Relaxed structures from a DFT study of a free-standing (-201) film of 6 cation layers cut from β (C2/m) Ga2O3; indexed on a 12.2 × 3.0 × 5.8 Å cell, 2×1 cell, with 4 HF taken up on each face per 45 Å² cell

They can include metastable forms, forms that only their symmetry keeps from distorting, and reference structures, such as a clean host or a free molecule. Many lattices were held, and may come from another functional. Learned potentials proposed many of the starting structures, and made any amorphous part.

A film (8 F, 24 Ga, 8 H and 36 O atoms), relaxed in r2SCAN+rVV10:
76
Lattice="6.0842 0 0 1.521 7.3714 0 0 0 31.7" pbc="T T F"
H 4.369 6.368 7.01
H 5.835 6.451 7.666
O 4.844 6.467 7.843
F 3.084 4.219 7.886
F 7.378 6.38 7.923
F 6.068 4.179 8.12
Ga 1.611 4.861 9.019
Ga 4.498 4.815 9.09
H 6.025 0.594 9.229
H 3.107 0.678 9.239
O 3.063 5.749 9.903
O 1.537 3.319 10.111
O 4.564 3.28 10.147
F 6.059 5.743 10.069
O 3.081 0.784 10.202
O 6.054 0.763 10.186
Ga 6.107 2.647 11.069
Ga 3.034 2.653 11.1
Ga 3.049 7.162 11.17
Ga 6.09 7.298 11.339
O 1.522 1.612 12.114
O 4.572 1.659 12.191
O 1.531 6.589 12.242
O 4.565 6.59 12.249
O 3.045 4.061 12.42
O 6.095 4.065 12.395
Ga 1.525 4.91 12.988
Ga 4.572 4.903 12.983
Ga 1.527 1.489 13.986
Ga 4.57 1.521 14.063
O 3.031 2.356 14.619
O 6.108 2.359 14.616
O 1.528 4.795 14.848
O 4.571 4.789 14.845
O 3.049 7.211 14.807
O 6.091 7.204 14.793
Ga 1.525 6.553 15.82
Ga 4.573 6.551 15.82
Ga 3.048 3.834 15.88
Ga 6.096 3.833 15.88
O 1.529 3.181 16.907
O 4.572 3.173 16.893
O 3.049 5.596 16.855
O 6.092 5.59 16.852
O 3.068 0.658 17.081
O 6.075 0.654 17.084
Ga 1.529 1.492 17.636
Ga 4.572 1.524 17.713
Ga 3.046 5.481 18.717
Ga 6.092 5.475 18.712
O 1.524 6.319 19.305
O 4.573 6.324 19.28
O 1.526 1.355 19.509
O 3.053 3.794 19.45
O 6.087 3.796 19.457
O 4.576 1.401 19.586
Ga 1.528 3.087 20.361
Ga 4.569 3.221 20.529
Ga 3.061 0.362 20.601
Ga 6.072 0.366 20.629
O 3.016 2.229 21.498
O 6.127 2.25 21.513
F 1.558 4.642 21.631
O 3.052 7.105 21.553
O 6.08 7.066 21.588
O 4.553 4.635 21.796
H 2.99 2.336 22.461
H 6.156 2.42 22.47
Ga 3.117 5.569 22.61
Ga 6.004 5.525 22.68
F 1.548 6.207 23.579
F 6.322 4.006 23.777
F 4.531 6.166 23.813
O 2.772 3.918 23.858
H 1.782 3.935 24.035
H 3.248 4.017 24.69

A film (8 F, 24 Ga, 8 H and 36 O atoms), relaxed in r2SCAN+rVV10:
76
Lattice="6.0842 0 0 1.521 7.3714 0 0 0 31.7" pbc="T T F"
H 4.801 6.331 6.985
H 3.362 6.504 7.65
O 4.339 6.467 7.821
F 1.625 6.38 7.92
F 3.053 4.088 7.98
F 6.028 4.334 8.084
Ga 1.597 4.867 9.05
Ga 4.472 4.796 9.121
H 6.025 0.565 9.256
H 3.113 0.701 9.265
O 3.06 5.689 10.007
F 6.049 5.793 10.028
O 1.498 3.316 10.13
O 6.053 0.744 10.212
O 3.067 0.788 10.228
O 4.567 3.259 10.166
Ga 6.093 2.631 11.11
Ga 3.016 2.657 11.108
Ga 3.038 7.154 11.207
Ga 6.082 7.294 11.362
O 1.512 1.608 12.141
O 4.569 1.654 12.216
O 1.516 6.582 12.275
O 4.562 6.589 12.279
O 6.082 4.07 12.413
O 3.034 4.044 12.452
Ga 1.515 4.902 13.015
Ga 4.558 4.899 13.009
Ga 1.518 1.488 14.015
Ga 4.561 1.516 14.087
O 3.024 2.349 14.649
O 6.098 2.359 14.639
O 3.039 7.208 14.832
O 6.081 7.201 14.821
O 1.518 4.789 14.876
O 4.56 4.785 14.872
Ga 1.515 6.548 15.845
Ga 4.563 6.547 15.845
Ga 3.037 3.829 15.908
Ga 6.085 3.828 15.908
O 1.518 3.176 16.934
O 4.561 3.17 16.92
O 3.038 5.593 16.881
O 6.082 5.586 16.877
O 3.057 0.653 17.107
O 6.065 0.651 17.108
Ga 1.519 1.487 17.665
Ga 4.562 1.519 17.738
Ga 3.035 5.481 18.743
Ga 6.082 5.475 18.737
O 1.512 6.32 19.332
O 4.562 6.323 19.307
O 1.515 1.353 19.536
O 3.042 3.794 19.477
O 6.077 3.796 19.483
O 4.564 1.401 19.611
Ga 1.517 3.087 20.387
Ga 3.05 0.361 20.628
Ga 4.558 3.222 20.553
Ga 6.061 0.367 20.658
O 3.005 2.229 21.524
O 6.115 2.25 21.539
O 3.041 7.104 21.58
O 6.068 7.066 21.616
F 1.547 4.641 21.657
O 4.543 4.635 21.822
H 2.98 2.337 22.486
H 6.144 2.42 22.496
Ga 3.106 5.568 22.635
Ga 5.994 5.524 22.708
F 1.537 6.205 23.605
F 6.311 4.004 23.804
F 4.52 6.164 23.84
O 2.761 3.917 23.883
H 1.771 3.934 24.061
H 3.238 4.016 24.715

A film (8 F, 24 Ga, 8 H and 36 O atoms), relaxed in r2SCAN+rVV10:
76
Lattice="6.0842 0 0 1.521 7.3714 0 0 0 31.8" pbc="T T F"
H 1.765 6.336 7.016
H 6.409 6.509 7.679
F 4.669 6.385 7.949
O 7.385 6.473 7.851
F 6.1 4.094 8.008
F 2.989 4.338 8.112
Ga 4.643 4.87 9.076
Ga 1.434 4.801 9.152
H 2.987 0.568 9.281
H 6.155 0.704 9.289
O 6.104 5.693 10.037
F 3.01 5.796 10.055
O 3.013 0.748 10.237
O 1.527 3.262 10.193
O 4.544 3.318 10.155
O 6.111 0.791 10.253
Ga 3.055 2.633 11.135
Ga 6.06 2.659 11.135
Ga 6.081 7.159 11.237
Ga 3.041 7.298 11.385
O 4.556 1.611 12.168
O 1.528 1.657 12.24
O 1.523 6.593 12.305
O 4.557 6.587 12.302
O 3.042 4.072 12.436
O 6.077 4.048 12.478
Ga 1.519 4.902 13.032
Ga 4.559 4.906 13.041
Ga 4.561 1.485 14.044
Ga 1.522 1.523 14.109
O 6.067 2.35 14.673
O 3.059 2.363 14.663
O 6.082 7.196 14.839
O 1.524 4.788 14.894
O 4.559 4.793 14.902
O 3.042 7.217 14.868
Ga 3.048 3.834 15.934
Ga 6.079 3.83 15.928
Ga 1.515 6.549 15.87
Ga 4.568 6.553 15.875
O 1.52 3.165 16.935
O 3.039 5.595 16.909
O 6.088 5.589 16.901
O 4.564 3.186 16.964
O 6.066 0.648 17.14
O 3.058 0.661 17.13
Ga 1.518 1.489 17.694
Ga 4.564 1.526 17.759
Ga 3.045 5.48 18.771
Ga 6.089 5.477 18.762
O 4.57 6.335 19.325
O 1.521 6.31 19.366
O 3.038 3.789 19.497
O 6.089 3.796 19.5
O 1.512 1.355 19.563
O 4.569 1.4 19.635
Ga 1.52 3.085 20.418
Ga 4.564 3.225 20.565
Ga 3.065 0.353 20.668
Ga 6.07 0.379 20.667
O 3.014 2.22 21.55
O 6.112 2.265 21.566
O 3.035 7.121 21.61
O 6.103 7.065 21.647
F 1.552 4.588 21.746
O 4.542 4.691 21.765
H 2.969 2.308 22.513
H 6.137 2.445 22.521
Ga 6.004 5.513 22.726
Ga 3.129 5.583 22.651
F 1.574 6.045 23.691
F 4.547 6.288 23.795
O 3.26 3.909 23.95
F 5.977 3.996 23.851
H 4.236 3.872 24.122
H 2.795 4.044 24.784
